Relaxed structures: P63/mmc Ti2GaC(0001) on P63mc MgTe(11-20)

15 cells of Ti2GaC(0001) on 2 of MgTe(11-20), with [2-750] along [1-101]; the film is strained by −0.9% and −2.9% in the plane and +1.1% along its normal. The learned potential PET-MAD placed the film on the substrate, for up to three pairs of terminations. DFT then relaxed up to 6 Å on each side of the interface, with the rest of the substrate held and the rest of the film rigid, and the same atoms of each slab alone.

The interface (30 C, 30 Ga, 32 Mg, 32 Te and 60 Ti atoms), relaxed in r2SCAN+rVV10:
184
Lattice="7.4361 7.8884 0 -7.4361 7.8884 0 0 0 43.2" pbc="T T F"
Te 0.86 6.428 6.75
Te -2.862 9.36 6.747
Te 4.574 9.36 6.747
Te 0.86 14.316 6.75
Mg -0.322 0.872 7.468
Mg -4.037 7.025 7.47
Mg 3.399 7.025 7.47
Mg -0.322 8.76 7.468
Mg 0.056 5.284 9.13
Mg -3.665 10.497 9.132
Mg 3.771 10.497 9.132
Mg 0.056 13.173 9.13
Te 0.951 2.617 9.203
Te -2.765 5.275 9.2
Te 4.671 5.275 9.2
Te 0.951 10.505 9.203
Mg 0.02 1.315 11.479
Mg -3.698 6.574 11.479
Te 0.947 6.574 11.479
Mg 3.738 6.574 11.479
Te -2.771 9.203 11.479
Mg 0.02 9.203 11.479
Te 4.665 9.203 11.479
Te 0.947 14.462 11.479
Te 0.947 2.63 13.757
Te -2.772 5.259 13.757
Mg 0.02 5.259 13.757
Te 4.665 5.259 13.757
Mg -3.698 10.518 13.757
Te 0.947 10.518 13.757
Mg 3.738 10.518 13.757
Mg 0.02 13.147 13.757
Mg 0.02 1.315 16.034
Mg -3.698 6.574 16.034
Te 0.947 6.574 16.034
Mg 3.738 6.574 16.034
Te -2.771 9.203 16.034
Mg 0.02 9.203 16.034
Te 4.665 9.203 16.034
Te 0.947 14.462 16.034
Mg -0.083 13.09 18.222
Te 0.917 2.612 18.343
Mg 0.049 5.24 18.299
Te -2.745 5.263 18.326
Te 0.935 10.502 18.34
Mg 3.724 10.543 18.277
Mg -3.745 10.558 18.255
Te 4.583 5.294 18.393
Te 0.935 14.517 20.342
Mg -3.768 6.629 20.517
Te -2.776 9.208 20.478
Te 4.725 9.169 20.469
Te 0.974 6.503 20.591
Mg 0.003 9.1 20.567
Mg 0.067 1.338 20.702
Mg 3.779 6.571 20.81
Mg -0.397 5.736 22.895
Mg 3.878 10.038 22.921
Mg -3.317 10.482 22.867
Mg 0.844 13.502 22.893
Te 0.863 2.8 23.005
Te -2.217 13.344 23.032
Te -3.454 5.34 23.062
Te 0.811 10.145 23.058
Ti 0.925 1.054 25.294
Ti 2.435 3.715 25.292
Ti -0.552 3.754 25.303
Ti -5.035 6.36 25.332
Ti -2.013 6.377 25.336
Ti 3.876 6.413 25.318
Ti -0.562 8.964 25.312
Ti 2.425 9.001 25.336
Ti 5.354 9.005 25.34
Ti -2.068 11.588 25.312
Ti -0.533 14.245 25.335
Ti 0.916 6.382 25.396
Ti -3.507 8.984 25.369
Ti 3.932 11.585 25.373
Ti 0.946 11.65 25.352
C -0.548 1.976 26.423
C 0.939 4.605 26.445
C 3.906 4.62 26.424
C -5.024 9.864 26.432
C -0.564 12.498 26.445
C -2.039 4.616 26.459
C -6.506 7.233 26.495
C -3.528 7.233 26.469
C -0.547 7.248 26.512
C 5.384 7.242 26.451
C 2.411 7.257 26.489
C -2.041 9.855 26.48
C 0.924 9.874 26.474
C 3.909 9.855 26.523
C 2.431 12.504 26.468
Ti -2.024 2.862 27.638
Ti 0.933 2.856 27.603
Ti -3.524 5.492 27.633
Ti -0.553 5.477 27.646
Ti 2.425 5.484 27.629
Ti -5.023 8.12 27.633
Ti 6.879 8.123 27.626
Ti -3.538 10.756 27.627
Ti -0.562 10.751 27.627
Ti 2.415 10.751 27.646
Ti -2.052 13.374 27.609
Ti 0.927 13.378 27.643
Ti -2.043 8.116 27.651
Ti 0.934 8.13 27.653
Ti 3.907 8.113 27.651
Ga 0.932 1.117 29.829
Ga -3.53 3.747 29.829
Ga -0.555 3.747 29.829
Ga 2.419 3.747 29.829
Ga -5.017 6.376 29.829
Ga -2.043 6.376 29.829
Ga 0.932 6.376 29.829
Ga 3.906 6.376 29.829
Ga -3.53 9.006 29.829
Ga -0.555 9.006 29.829
Ga 2.419 9.006 29.829
Ga 5.394 9.006 29.829
Ga -2.043 11.635 29.829
Ga 0.932 11.635 29.829
Ga -0.555 14.265 29.829
Ti -2.04 2.862 32.002
Ti 0.935 2.862 32.002
Ti -3.527 5.491 32.002
Ti -0.552 5.491 32.002
Ti 2.422 5.491 32.002
Ti -5.014 8.121 32.002
Ti -2.04 8.121 32.002
Ti 0.935 8.121 32.002
Ti 3.909 8.121 32.002
Ti 6.884 8.121 32.002
Ti -3.527 10.75 32.002
Ti -0.552 10.75 32.002
Ti 2.422 10.75 32.002
Ti -2.04 13.38 32.002
Ti 0.935 13.38 32.002
C -0.553 1.981 33.159
C -2.04 4.61 33.159
C 0.935 4.61 33.159
C 3.909 4.61 33.159
C -6.501 7.239 33.159
C -3.527 7.239 33.159
C -0.553 7.239 33.159
C 2.422 7.24 33.159
C 5.396 7.239 33.159
C -5.014 9.869 33.159
C -2.04 9.869 33.159
C 0.935 9.869 33.159
C 3.909 9.869 33.159
C -0.553 12.498 33.159
C 2.422 12.498 33.159
Ti 0.935 1.102 34.328
Ti -0.552 3.731 34.328
Ti 2.422 3.732 34.328
Ti -5.014 6.361 34.328
Ti -2.039 6.361 34.328
Ti 0.935 6.361 34.328
Ti 3.91 6.361 34.328
Ti -3.526 8.99 34.328
Ti -0.552 8.99 34.328
Ti 2.422 8.99 34.328
Ti 5.397 8.99 34.328
Ti -2.039 11.62 34.328
Ti 0.935 11.62 34.328
Ti 3.91 11.62 34.328
Ti -0.552 14.249 34.328
Ga -2.037 2.851 36.483
Ga 0.937 2.851 36.483
Ga -3.524 5.481 36.483
Ga -0.55 5.481 36.483
Ga 2.425 5.481 36.483
Ga -5.012 8.11 36.483
Ga -2.037 8.11 36.483
Ga 0.937 8.11 36.483
Ga 3.912 8.11 36.483
Ga 6.886 8.11 36.483
Ga -3.524 10.74 36.483
Ga -0.55 10.74 36.483
Ga 2.425 10.74 36.483
Ga -2.037 13.369 36.483
Ga 0.937 13.369 36.483

The strained slab of P63/mmc Ti2GaC(0001) alone (30 C, 30 Ga and 60 Ti atoms), relaxed in r2SCAN+rVV10:
120
Lattice="7.4361 7.8884 0 -7.4361 7.8884 0 0 0 25.6" pbc="T T F"
Ti 0.925 1.091 7.207
Ti -0.562 3.721 7.207
Ti 2.413 3.721 7.207
Ti -5.024 6.351 7.207
Ti -2.049 6.35 7.207
Ti 0.925 6.35 7.207
Ti 3.9 6.351 7.207
Ti -3.537 8.98 7.207
Ti -0.562 8.98 7.207
Ti 2.412 8.98 7.207
Ti 5.387 8.979 7.207
Ti -2.049 11.609 7.207
Ti 0.925 11.609 7.207
Ti 3.9 11.609 7.207
Ti -0.562 14.239 7.207
C -0.562 1.97 8.358
C -2.049 4.599 8.358
C 0.925 4.599 8.358
C 3.9 4.599 8.358
C -6.511 7.229 8.358
C -3.537 7.229 8.357
C -0.562 7.229 8.358
C 2.412 7.229 8.358
C 5.387 7.229 8.358
C -5.024 9.858 8.357
C -2.049 9.858 8.358
C 0.925 9.858 8.358
C 3.9 9.858 8.358
C -0.562 12.488 8.358
C 2.412 12.488 8.358
Ti -2.049 2.847 9.527
Ti 0.925 2.848 9.527
Ti -3.537 5.477 9.527
Ti -0.562 5.477 9.528
Ti 2.412 5.477 9.527
Ti -5.024 8.107 9.528
Ti -2.049 8.107 9.527
Ti 0.925 8.107 9.528
Ti 3.9 8.107 9.527
Ti 6.874 8.107 9.528
Ti -3.537 10.736 9.527
Ti -0.562 10.736 9.528
Ti 2.412 10.736 9.527
Ti -2.049 13.366 9.528
Ti 0.925 13.366 9.528
Ga 0.923 1.106 11.726
Ga -0.564 3.735 11.726
Ga 2.411 3.735 11.726
Ga -5.025 6.365 11.726
Ga -2.051 6.365 11.726
Ga 0.923 6.365 11.726
Ga 3.898 6.365 11.726
Ga -3.538 8.994 11.726
Ga -0.564 8.994 11.726
Ga 2.411 8.994 11.726
Ga 5.385 8.994 11.726
Ga -2.051 11.624 11.726
Ga 0.923 11.624 11.726
Ga 3.898 11.624 11.726
Ga -0.564 14.253 11.726
Ti -2.048 2.85 13.899
Ti 0.926 2.85 13.899
Ti -3.535 5.48 13.899
Ti -0.561 5.48 13.899
Ti 2.414 5.48 13.899
Ti -5.022 8.109 13.899
Ti -2.048 8.109 13.899
Ti 0.926 8.109 13.899
Ti 3.901 8.109 13.899
Ti 6.875 8.109 13.899
Ti -3.535 10.739 13.899
Ti -0.561 10.739 13.899
Ti 2.414 10.739 13.899
Ti -2.048 13.368 13.899
Ti 0.926 13.368 13.899
C -0.561 1.969 15.056
C -2.048 4.599 15.056
C 0.927 4.599 15.056
C 3.901 4.599 15.056
C -6.51 7.228 15.056
C -3.535 7.228 15.056
C -0.561 7.228 15.056
C 2.414 7.228 15.056
C 5.388 7.228 15.056
C -5.022 9.857 15.056
C -2.048 9.857 15.056
C 0.926 9.857 15.056
C 3.901 9.857 15.056
C -0.561 12.487 15.056
C 2.414 12.487 15.056
Ti 0.927 1.091 16.225
Ti -0.56 3.72 16.225
Ti 2.414 3.72 16.225
Ti -5.022 6.349 16.225
Ti -2.048 6.349 16.225
Ti 0.927 6.349 16.225
Ti 3.901 6.349 16.225
Ti -3.535 8.979 16.225
Ti -0.56 8.979 16.225
Ti 2.414 8.979 16.225
Ti 5.389 8.979 16.225
Ti -2.048 11.608 16.225
Ti 0.927 11.608 16.225
Ti 3.901 11.608 16.225
Ti -0.56 14.238 16.225
Ga -2.045 2.84 18.38
Ga 0.929 2.84 18.38
Ga -3.533 5.469 18.38
Ga -0.558 5.469 18.38
Ga 2.416 5.469 18.38
Ga -5.02 8.099 18.38
Ga -2.045 8.099 18.38
Ga 0.929 8.099 18.38
Ga 3.904 8.099 18.38
Ga 6.878 8.099 18.38
Ga -3.533 10.728 18.38
Ga -0.558 10.728 18.38
Ga 2.416 10.728 18.38
Ga -2.045 13.357 18.38
Ga 0.929 13.357 18.38

The interface (30 C, 30 Ga, 32 Mg, 32 Te and 60 Ti atoms), relaxed in r2SCAN+rVV10:
184
Lattice="7.4361 7.8884 0 -7.4361 7.8884 0 0 0 43.2" pbc="T T F"
Te 0.86 6.428 6.71
Te -2.862 9.36 6.706
Te 4.574 9.36 6.706
Te 0.86 14.316 6.71
Mg -0.322 0.872 7.428
Mg -4.037 7.025 7.429
Mg 3.399 7.025 7.429
Mg -0.322 8.76 7.428
Mg 0.056 5.284 9.09
Mg -3.665 10.497 9.092
Mg 3.771 10.497 9.092
Mg 0.056 13.173 9.09
Te 0.951 2.617 9.163
Te -2.765 5.275 9.16
Te 4.671 5.275 9.16
Te 0.951 10.505 9.163
Mg 0.02 1.315 11.439
Mg -3.698 6.574 11.439
Te 0.947 6.574 11.439
Mg 3.738 6.574 11.439
Te -2.771 9.203 11.439
Mg 0.02 9.203 11.439
Te 4.665 9.203 11.439
Te 0.947 14.462 11.439
Te 0.947 2.63 13.717
Te -2.772 5.259 13.717
Mg 0.02 5.259 13.717
Te 4.665 5.259 13.717
Mg -3.698 10.518 13.717
Te 0.947 10.518 13.717
Mg 3.738 10.518 13.717
Mg 0.02 13.147 13.717
Mg 0.02 1.315 15.994
Mg -3.698 6.574 15.994
Te 0.947 6.574 15.994
Mg 3.738 6.574 15.994
Te -2.771 9.203 15.994
Mg 0.02 9.203 15.994
Te 4.665 9.203 15.994
Te 0.947 14.462 15.994
Te -2.774 5.231 18.248
Te 0.98 10.55 18.233
Mg -3.759 10.566 18.211
Mg -0.012 13.138 18.244
Te 0.896 2.651 18.28
Mg 0.016 5.285 18.277
Te 4.647 5.275 18.308
Mg 3.766 10.486 18.292
Mg -3.794 6.602 20.443
Te -2.754 9.143 20.351
Mg -0.012 9.18 20.428
Te 1.049 6.646 20.476
Te 0.872 14.561 20.47
Mg -0.021 1.387 20.6
Te 4.648 9.177 20.608
Mg 3.816 6.537 20.664
Te -2.682 5.201 22.535
Te 1.294 2.817 22.595
Te 0.734 10.695 22.623
Mg 0.102 5.357 22.718
Mg -3.399 10.263 22.763
Mg 3.587 10.547 22.779
Mg 0.261 13.408 22.879
Te 4.622 5.172 23.052
Ga -2.846 5.536 25.213
Ga 1.439 2.859 25.297
Ga 0.271 5.622 25.348
Ga 2.978 5.67 25.265
Ga -4.381 8.008 25.336
Ga -2.703 10.012 25.314
Ga 0.188 10.457 25.273
Ga 1.682 13.508 25.282
Ga -1.034 13.626 25.342
Ga 0.08 0.285 25.384
Ga -1.393 2.713 25.436
Ga -1.152 7.904 25.365
Ga 1.784 8.137 25.402
Ga 4.658 8.22 25.42
Ga 3.253 10.655 25.408
Ti 0.181 1.935 27.517
Ti -4.268 4.582 27.461
Ti -1.285 4.583 27.454
Ti 1.693 4.591 27.474
Ti -5.778 7.224 27.528
Ti -2.772 7.234 27.466
Ti 3.186 7.218 27.528
Ti 6.144 7.223 27.55
Ti -4.274 9.829 27.495
Ti -1.269 9.81 27.514
Ti 1.711 9.816 27.511
Ti -2.766 12.462 27.466
Ti 0.21 12.46 27.477
Ti 0.228 7.211 27.565
Ti 4.66 9.833 27.614
C 0.2 3.708 28.645
C 3.185 3.7 28.629
C -4.262 6.333 28.644
C -1.286 11.583 28.632
C 1.692 11.589 28.646
C -2.775 3.717 28.675
C -1.29 6.327 28.655
C 1.699 6.321 28.695
C 4.666 6.308 28.674
C -5.752 8.964 28.683
C -2.776 8.958 28.668
C 0.209 8.958 28.698
C 3.175 8.953 28.73
C 6.155 8.958 28.734
C 0.198 14.209 28.686
Ti -1.278 2.842 29.838
Ti 1.695 2.828 29.805
Ti 0.195 5.44 29.816
Ti 3.184 5.432 29.818
Ti -2.778 5.461 29.803
Ti -7.227 8.078 29.848
Ti -4.258 8.077 29.816
Ti -1.292 8.074 29.827
Ti -2.772 10.708 29.798
Ti 0.201 10.714 29.811
Ti 3.168 10.727 29.836
Ti -1.285 13.318 29.817
Ti 1.694 13.334 29.809
Ti 1.688 8.076 29.854
Ti 4.664 8.06 29.86
Ga 0.203 1.929 32.03
Ga -4.259 4.559 32.03
Ga -1.284 4.559 32.03
Ga 1.69 4.559 32.03
Ga -5.746 7.188 32.03
Ga -2.772 7.188 32.03
Ga 0.203 7.188 32.03
Ga 3.177 7.188 32.03
Ga 6.152 7.188 32.03
Ga -4.259 9.818 32.03
Ga -1.284 9.818 32.03
Ga 1.69 9.818 32.03
Ga 4.665 9.818 32.03
Ga -2.772 12.447 32.03
Ga 0.203 12.447 32.03
Ti -1.285 2.815 34.207
Ti 1.69 2.815 34.207
Ti -2.772 5.444 34.207
Ti 0.202 5.444 34.207
Ti 3.177 5.444 34.207
Ti -7.234 8.074 34.207
Ti -4.259 8.074 34.207
Ti -1.285 8.074 34.207
Ti 1.69 8.074 34.207
Ti 4.664 8.074 34.207
Ti -2.772 10.703 34.207
Ti 0.202 10.703 34.207
Ti 3.177 10.703 34.207
Ti -1.285 13.333 34.207
Ti 1.69 13.333 34.207
C -2.772 3.694 35.364
C 0.202 3.694 35.364
C 3.176 3.694 35.364
C -4.26 6.324 35.364
C -1.285 6.324 35.364
C 1.689 6.324 35.364
C 4.664 6.324 35.364
C -5.747 8.953 35.364
C -2.772 8.953 35.364
C 0.202 8.953 35.364
C 3.176 8.953 35.364
C 6.151 8.953 35.364
C -1.285 11.583 35.364
C 1.689 11.583 35.364
C 0.202 14.212 35.364
Ti 0.201 1.942 36.537
Ti -4.261 4.571 36.537
Ti -1.286 4.571 36.537
Ti 1.688 4.571 36.537
Ti -5.748 7.201 36.537
Ti -2.774 7.201 36.537
Ti 0.201 7.201 36.537
Ti 3.175 7.201 36.537
Ti 6.15 7.201 36.537
Ti -4.261 9.83 36.537
Ti -1.286 9.83 36.537
Ti 1.688 9.83 36.537
Ti 4.663 9.83 36.537
Ti -2.774 12.46 36.537
Ti 0.201 12.46 36.537

The strained slab of P63/mmc Ti2GaC(0001) alone (30 C, 30 Ga and 60 Ti atoms), relaxed in r2SCAN+rVV10:
120
Lattice="7.4361 7.8884 0 -7.4361 7.8884 0 0 0 25.6" pbc="T T F"
Ga 0.205 0.227 7.17
Ga -1.282 2.856 7.17
Ga 1.692 2.856 7.17
Ga -2.77 5.486 7.17
Ga 0.205 5.486 7.17
Ga 3.179 5.486 7.17
Ga -4.257 8.115 7.17
Ga -1.282 8.115 7.17
Ga 1.692 8.115 7.17
Ga 4.666 8.115 7.17
Ga -2.77 10.745 7.17
Ga 0.205 10.745 7.17
Ga 3.179 10.745 7.17
Ga -1.282 13.374 7.17
Ga 1.692 13.374 7.17
Ti 0.205 1.974 9.344
Ti -4.257 4.604 9.344
Ti -1.283 4.604 9.344
Ti 1.692 4.604 9.344
Ti -5.744 7.233 9.344
Ti -2.77 7.233 9.344
Ti 0.205 7.233 9.344
Ti 3.179 7.233 9.344
Ti 6.153 7.233 9.344
Ti -4.257 9.863 9.344
Ti -1.283 9.863 9.344
Ti 1.692 9.863 9.344
Ti 4.666 9.863 9.344
Ti -2.77 12.492 9.344
Ti 0.204 12.492 9.344
C -2.77 3.724 10.517
C 0.205 3.724 10.517
C 3.179 3.724 10.517
C -4.257 6.354 10.517
C -1.283 6.354 10.517
C 1.692 6.354 10.517
C 4.666 6.354 10.517
C -5.744 8.983 10.517
C -2.77 8.983 10.517
C 0.205 8.983 10.517
C 3.179 8.983 10.517
C 6.154 8.983 10.517
C -1.283 11.613 10.517
C 1.692 11.613 10.517
C 0.205 14.242 10.517
Ti -1.283 2.844 11.663
Ti 1.692 2.844 11.663
Ti -2.77 5.473 11.663
Ti 0.204 5.473 11.663
Ti 3.179 5.473 11.663
Ti -7.232 8.103 11.663
Ti -4.257 8.103 11.663
Ti -1.283 8.103 11.663
Ti 1.692 8.103 11.663
Ti 4.666 8.103 11.663
Ti -2.77 10.732 11.663
Ti 0.204 10.732 11.663
Ti 3.179 10.732 11.663
Ti -1.283 13.362 11.663
Ti 1.692 13.362 11.663
Ga 0.205 1.956 13.874
Ga -4.257 4.585 13.874
Ga -1.282 4.585 13.874
Ga 1.692 4.585 13.874
Ga -5.744 7.215 13.874
Ga -2.77 7.215 13.874
Ga 0.205 7.215 13.874
Ga 3.179 7.215 13.874
Ga 6.154 7.215 13.874
Ga -4.257 9.844 13.874
Ga -1.282 9.844 13.874
Ga 1.692 9.844 13.874
Ga 4.666 9.844 13.874
Ga -2.77 12.473 13.874
Ga 0.205 12.473 13.874
Ti -1.283 2.841 16.052
Ti 1.691 2.841 16.052
Ti -2.771 5.471 16.052
Ti 0.204 5.471 16.052
Ti 3.178 5.471 16.052
Ti -7.232 8.1 16.052
Ti -4.258 8.1 16.052
Ti -1.283 8.1 16.052
Ti 1.691 8.1 16.052
Ti 4.666 8.1 16.052
Ti -2.77 10.729 16.052
Ti 0.204 10.729 16.052
Ti 3.178 10.729 16.052
Ti -1.283 13.359 16.052
Ti 1.691 13.359 16.052
C -2.771 3.721 17.208
C 0.204 3.721 17.208
C 3.178 3.721 17.208
C -4.258 6.35 17.208
C -1.284 6.35 17.208
C 1.691 6.35 17.208
C 4.665 6.35 17.208
C -5.745 8.979 17.208
C -2.771 8.979 17.208
C 0.204 8.979 17.208
C 3.178 8.979 17.208
C 6.153 8.979 17.208
C -1.284 11.609 17.208
C 1.691 11.609 17.208
C 0.204 14.239 17.208
Ti 0.203 1.968 18.382
Ti -4.259 4.598 18.382
Ti -1.285 4.598 18.382
Ti 1.69 4.598 18.382
Ti -5.746 7.227 18.382
Ti -2.772 7.227 18.382
Ti 0.203 7.227 18.382
Ti 3.177 7.227 18.382
Ti 6.152 7.227 18.382
Ti -4.259 9.856 18.382
Ti -1.285 9.857 18.382
Ti 1.69 9.857 18.382
Ti 4.664 9.857 18.382
Ti -2.772 12.486 18.382
Ti 0.203 12.486 18.382
